Relaxed structures from a DFT study of SiH3 adsorbed on Ir(111)

They can include metastable forms and reference structures, such as a clean host or a free molecule. Learned potentials proposed many of the starting structures, and made any amorphous part.

A slab (H3Ir96Si), relaxed in rev-vdW-DF2 with the first 64 atoms held:
100
Lattice="10.9144 0 0 -5.4572 9.4522 0 0 0 27.5" pbc="T T F"
Ir 1.364 0.788 6
Ir 4.093 0.788 6
Ir 6.822 0.788 6
Ir 9.55 0.788 6
Ir 0 3.151 6
Ir 2.729 3.151 6
Ir 5.457 3.151 6
Ir 8.186 3.151 6
Ir -1.364 5.514 6
Ir 1.364 5.514 6
Ir 4.093 5.514 6
Ir 6.822 5.514 6
Ir -2.729 7.877 6
Ir 0 7.877 6
Ir 2.729 7.877 6
Ir 5.457 7.877 6
Ir 0 0 8.228
Ir 2.729 0 8.228
Ir 5.457 0 8.228
Ir 8.186 0 8.228
Ir -1.364 2.363 8.228
Ir 1.364 2.363 8.228
Ir 4.093 2.363 8.228
Ir 6.822 2.363 8.228
Ir -2.729 4.726 8.228
Ir 0 4.726 8.228
Ir 2.729 4.726 8.228
Ir 5.457 4.726 8.228
Ir -4.093 7.089 8.228
Ir -1.364 7.089 8.228
Ir 1.364 7.089 8.228
Ir 4.093 7.089 8.228
Ir 0 1.575 10.456
Ir 2.729 1.575 10.456
Ir 5.457 1.575 10.456
Ir 8.186 1.575 10.456
Ir -1.364 3.938 10.456
Ir 1.364 3.938 10.456
Ir 4.093 3.938 10.456
Ir 6.822 3.938 10.456
Ir -2.729 6.301 10.456
Ir 0 6.301 10.456
Ir 2.729 6.301 10.456
Ir 5.457 6.301 10.456
Ir -4.093 8.665 10.456
Ir -1.364 8.665 10.456
Ir 1.364 8.665 10.456
Ir 4.093 8.665 10.456
Ir 1.364 0.788 12.684
Ir 4.093 0.788 12.684
Ir 6.822 0.788 12.684
Ir 9.55 0.788 12.684
Ir 0 3.151 12.684
Ir 2.729 3.151 12.684
Ir 5.457 3.151 12.684
Ir 8.186 3.151 12.684
Ir -1.364 5.514 12.684
Ir 1.364 5.514 12.684
Ir 4.093 5.514 12.684
Ir 6.822 5.514 12.684
Ir -2.729 7.877 12.684
Ir 0 7.877 12.684
Ir 2.729 7.877 12.684
Ir 5.457 7.877 12.684
Ir 0.007 0.012 14.897
Ir 2.736 0.001 14.906
Ir -1.342 2.372 14.9
Ir 1.368 2.383 14.915
Ir 4.096 2.364 14.891
Ir 6.831 2.362 14.89
Ir -2.711 4.733 14.895
Ir 0.003 4.725 14.925
Ir 2.711 4.72 14.915
Ir 5.458 4.722 14.903
Ir -4.078 7.083 14.9
Ir -1.345 7.072 14.915
Ir 1.36 7.064 14.921
Ir 4.088 7.08 14.899
Ir 0.009 9.443 14.889
Ir 2.731 9.449 14.901
Ir 0.008 1.537 17.078
Ir 2.763 1.54 17.076
Ir 5.48 1.571 17.075
Ir 8.196 1.565 17.077
Ir -1.432 3.893 17.136
Ir 4.15 3.936 17.079
Ir 6.829 3.927 17.074
Ir -2.753 6.309 17.079
Ir 2.783 6.315 17.079
Ir 5.473 6.302 17.078
Ir -4.084 8.659 17.078
Ir -1.362 8.688 17.072
Ir 1.4 8.689 17.074
Ir 4.114 8.659 17.079
Ir 1.477 3.88 17.269
Ir 0.012 6.396 17.265
H 1.973 3.623 18.776
Si -0.084 4.653 18.835
H 0.032 6.939 18.779
H -0.046 4.677 20.323

A slab (H3Ir96Si), relaxed in rev-vdW-DF2 with the first 64 atoms held:
100
Lattice="10.9144 0 0 -5.4572 9.4522 0 0 0 27.5" pbc="T T F"
Ir 1.364 0.788 6
Ir 4.093 0.788 6
Ir 6.822 0.788 6
Ir 9.55 0.788 6
Ir 0 3.151 6
Ir 2.729 3.151 6
Ir 5.457 3.151 6
Ir 8.186 3.151 6
Ir -1.364 5.514 6
Ir 1.364 5.514 6
Ir 4.093 5.514 6
Ir 6.822 5.514 6
Ir -2.729 7.877 6
Ir 0 7.877 6
Ir 2.729 7.877 6
Ir 5.457 7.877 6
Ir 0 0 8.228
Ir 2.729 0 8.228
Ir 5.457 0 8.228
Ir 8.186 0 8.228
Ir -1.364 2.363 8.228
Ir 1.364 2.363 8.228
Ir 4.093 2.363 8.228
Ir 6.822 2.363 8.228
Ir -2.729 4.726 8.228
Ir 0 4.726 8.228
Ir 2.729 4.726 8.228
Ir 5.457 4.726 8.228
Ir -4.093 7.089 8.228
Ir -1.364 7.089 8.228
Ir 1.364 7.089 8.228
Ir 4.093 7.089 8.228
Ir 0 1.575 10.456
Ir 2.729 1.575 10.456
Ir 5.457 1.575 10.456
Ir 8.186 1.575 10.456
Ir -1.364 3.938 10.456
Ir 1.364 3.938 10.456
Ir 4.093 3.938 10.456
Ir 6.822 3.938 10.456
Ir -2.729 6.301 10.456
Ir 0 6.301 10.456
Ir 2.729 6.301 10.456
Ir 5.457 6.301 10.456
Ir -4.093 8.665 10.456
Ir -1.364 8.665 10.456
Ir 1.364 8.665 10.456
Ir 4.093 8.665 10.456
Ir 1.364 0.788 12.684
Ir 4.093 0.788 12.684
Ir 6.822 0.788 12.684
Ir 9.55 0.788 12.684
Ir 0 3.151 12.684
Ir 2.729 3.151 12.684
Ir 5.457 3.151 12.684
Ir 8.186 3.151 12.684
Ir -1.364 5.514 12.684
Ir 1.364 5.514 12.684
Ir 4.093 5.514 12.684
Ir 6.822 5.514 12.684
Ir -2.729 7.877 12.684
Ir 0 7.877 12.684
Ir 2.729 7.877 12.684
Ir 5.457 7.877 12.684
Ir 5.469 0.007 14.898
Ir 8.189 0.01 14.9
Ir 10.907 0.005 14.898
Ir 1.355 2.359 14.898
Ir 4.109 2.363 14.899
Ir 6.841 2.371 14.938
Ir 9.535 2.362 14.925
Ir 0.001 4.72 14.878
Ir 2.731 4.719 14.902
Ir 5.466 4.719 14.898
Ir 8.183 4.699 14.925
Ir -1.369 7.073 14.899
Ir 1.363 7.09 14.901
Ir 4.094 7.087 14.907
Ir 6.826 7.072 14.899
Ir -2.728 9.448 14.891
Ir 0.047 1.548 17.086
Ir 5.419 1.542 17.077
Ir 2.735 1.561 17.073
Ir 1.37 3.933 17.072
Ir 4.064 3.929 17.075
Ir -1.299 3.955 17.147
Ir -2.722 6.331 17.082
Ir 0.007 6.286 17.073
Ir 2.723 6.291 17.077
Ir 5.45 6.315 17.072
Ir 1.355 8.634 17.072
Ir 4.113 8.631 17.074
Ir -4.081 8.656 17.077
Ir -1.359 8.652 17.078
Ir 8.198 1.485 17.295
Ir 6.748 3.97 17.305
H 8.18 0.862 18.775
H 6.158 4.25 18.771
Si 8.295 3.211 18.882
H 8.273 3.192 20.371

A slab (H3Ir96Si), relaxed in rev-vdW-DF2 with the first 64 atoms held:
100
Lattice="10.9144 0 0 -5.4572 9.4522 0 0 0 27.5" pbc="T T F"
Ir 1.364 0.788 6
Ir 4.093 0.788 6
Ir 6.822 0.788 6
Ir 9.55 0.788 6
Ir 0 3.151 6
Ir 2.729 3.151 6
Ir 5.457 3.151 6
Ir 8.186 3.151 6
Ir -1.364 5.514 6
Ir 1.364 5.514 6
Ir 4.093 5.514 6
Ir 6.822 5.514 6
Ir -2.729 7.877 6
Ir 0 7.877 6
Ir 2.729 7.877 6
Ir 5.457 7.877 6
Ir 0 0 8.228
Ir 2.729 0 8.228
Ir 5.457 0 8.228
Ir 8.186 0 8.228
Ir -1.364 2.363 8.228
Ir 1.364 2.363 8.228
Ir 4.093 2.363 8.228
Ir 6.822 2.363 8.228
Ir -2.729 4.726 8.228
Ir 0 4.726 8.228
Ir 2.729 4.726 8.228
Ir 5.457 4.726 8.228
Ir -4.093 7.089 8.228
Ir -1.364 7.089 8.228
Ir 1.364 7.089 8.228
Ir 4.093 7.089 8.228
Ir 0 1.575 10.456
Ir 2.729 1.575 10.456
Ir 5.457 1.575 10.456
Ir 8.186 1.575 10.456
Ir -1.364 3.938 10.456
Ir 1.364 3.938 10.456
Ir 4.093 3.938 10.456
Ir 6.822 3.938 10.456
Ir -2.729 6.301 10.456
Ir 0 6.301 10.456
Ir 2.729 6.301 10.456
Ir 5.457 6.301 10.456
Ir -4.093 8.665 10.456
Ir -1.364 8.665 10.456
Ir 1.364 8.665 10.456
Ir 4.093 8.665 10.456
Ir 1.364 0.788 12.684
Ir 4.093 0.788 12.684
Ir 6.822 0.788 12.684
Ir 9.55 0.788 12.684
Ir 0 3.151 12.684
Ir 2.729 3.151 12.684
Ir 5.457 3.151 12.684
Ir 8.186 3.151 12.684
Ir -1.364 5.514 12.684
Ir 1.364 5.514 12.684
Ir 4.093 5.514 12.684
Ir 6.822 5.514 12.684
Ir -2.729 7.877 12.684
Ir 0 7.877 12.684
Ir 2.729 7.877 12.684
Ir 5.457 7.877 12.684
Ir 0.008 0.01 14.901
Ir 2.733 0.003 14.903
Ir 8.195 0.001 14.9
Ir -1.346 2.371 14.907
Ir 1.37 2.382 14.922
Ir 4.094 2.363 14.896
Ir 6.833 2.361 14.896
Ir -2.723 4.728 14.889
Ir 0.007 4.714 14.923
Ir 2.724 4.719 14.906
Ir 5.46 4.719 14.911
Ir -4.084 7.084 14.9
Ir -1.354 7.076 14.902
Ir 1.37 7.071 14.903
Ir 4.097 7.08 14.9
Ir 0.007 9.449 14.895
Ir 0.014 1.537 17.08
Ir 2.763 1.539 17.081
Ir 5.477 1.563 17.079
Ir 8.193 1.558 17.081
Ir 4.14 3.93 17.08
Ir 6.844 3.925 17.076
Ir -2.723 6.3 17.077
Ir 0.016 6.332 17.088
Ir 2.756 6.313 17.076
Ir 5.476 6.297 17.081
Ir -4.077 8.653 17.08
Ir -1.342 8.654 17.078
Ir 1.383 8.659 17.081
Ir 4.112 8.655 17.083
Ir -1.393 3.927 17.154
Ir 1.435 3.917 17.294
H 2.06 3.926 18.778
Si -0.12 4.037 19.118
H -0.083 5.289 19.945
H -0.112 2.889 20.08

A slab (H3Ir96Si), relaxed in rev-vdW-DF2 with the first 64 atoms held:
100
Lattice="10.9144 0 0 -5.4572 9.4522 0 0 0 27.5" pbc="T T F"
Ir 1.364 0.788 6
Ir 4.093 0.788 6
Ir 6.822 0.788 6
Ir 9.55 0.788 6
Ir 0 3.151 6
Ir 2.729 3.151 6
Ir 5.457 3.151 6
Ir 8.186 3.151 6
Ir -1.364 5.514 6
Ir 1.364 5.514 6
Ir 4.093 5.514 6
Ir 6.822 5.514 6
Ir -2.729 7.877 6
Ir 0 7.877 6
Ir 2.729 7.877 6
Ir 5.457 7.877 6
Ir 0 0 8.228
Ir 2.729 0 8.228
Ir 5.457 0 8.228
Ir 8.186 0 8.228
Ir -1.364 2.363 8.228
Ir 1.364 2.363 8.228
Ir 4.093 2.363 8.228
Ir 6.822 2.363 8.228
Ir -2.729 4.726 8.228
Ir 0 4.726 8.228
Ir 2.729 4.726 8.228
Ir 5.457 4.726 8.228
Ir -4.093 7.089 8.228
Ir -1.364 7.089 8.228
Ir 1.364 7.089 8.228
Ir 4.093 7.089 8.228
Ir 0 1.575 10.456
Ir 2.729 1.575 10.456
Ir 5.457 1.575 10.456
Ir 8.186 1.575 10.456
Ir -1.364 3.938 10.456
Ir 1.364 3.938 10.456
Ir 4.093 3.938 10.456
Ir 6.822 3.938 10.456
Ir -2.729 6.301 10.456
Ir 0 6.301 10.456
Ir 2.729 6.301 10.456
Ir 5.457 6.301 10.456
Ir -4.093 8.665 10.456
Ir -1.364 8.665 10.456
Ir 1.364 8.665 10.456
Ir 4.093 8.665 10.456
Ir 1.364 0.788 12.684
Ir 4.093 0.788 12.684
Ir 6.822 0.788 12.684
Ir 9.55 0.788 12.684
Ir 0 3.151 12.684
Ir 2.729 3.151 12.684
Ir 5.457 3.151 12.684
Ir 8.186 3.151 12.684
Ir -1.364 5.514 12.684
Ir 1.364 5.514 12.684
Ir 4.093 5.514 12.684
Ir 6.822 5.514 12.684
Ir -2.729 7.877 12.684
Ir 0 7.877 12.684
Ir 2.729 7.877 12.684
Ir 5.457 7.877 12.684
Ir 0.002 0.002 14.906
Ir 8.192 0.004 14.906
Ir -1.36 2.368 14.908
Ir 1.363 2.363 14.899
Ir 4.097 2.361 14.9
Ir 6.832 2.363 14.901
Ir -2.719 4.719 14.908
Ir -0.002 4.718 14.904
Ir 2.726 4.721 14.906
Ir 5.465 4.723 14.907
Ir -4.087 7.082 14.907
Ir -1.361 7.08 14.9
Ir 1.363 7.079 14.905
Ir 4.094 7.086 14.9
Ir -2.725 9.449 14.901
Ir 0.004 9.449 14.9
Ir 0.022 1.558 17.082
Ir 2.74 1.568 17.083
Ir 5.465 1.565 17.083
Ir 8.19 1.553 17.084
Ir 1.381 3.93 17.082
Ir 4.102 3.929 17.084
Ir 6.814 3.933 17.083
Ir -2.721 6.307 17.082
Ir 0.012 6.298 17.082
Ir 2.739 6.294 17.083
Ir 5.464 6.297 17.084
Ir -4.081 8.657 17.084
Ir -1.352 8.658 17.082
Ir 1.373 8.653 17.085
Ir 4.104 8.654 17.083
Ir -1.357 3.929 17.168
Si -1.689 3.704 19.532
H 9.022 2.274 19.944
H 8.017 4.454 20.012
H -0.498 4.227 20.276
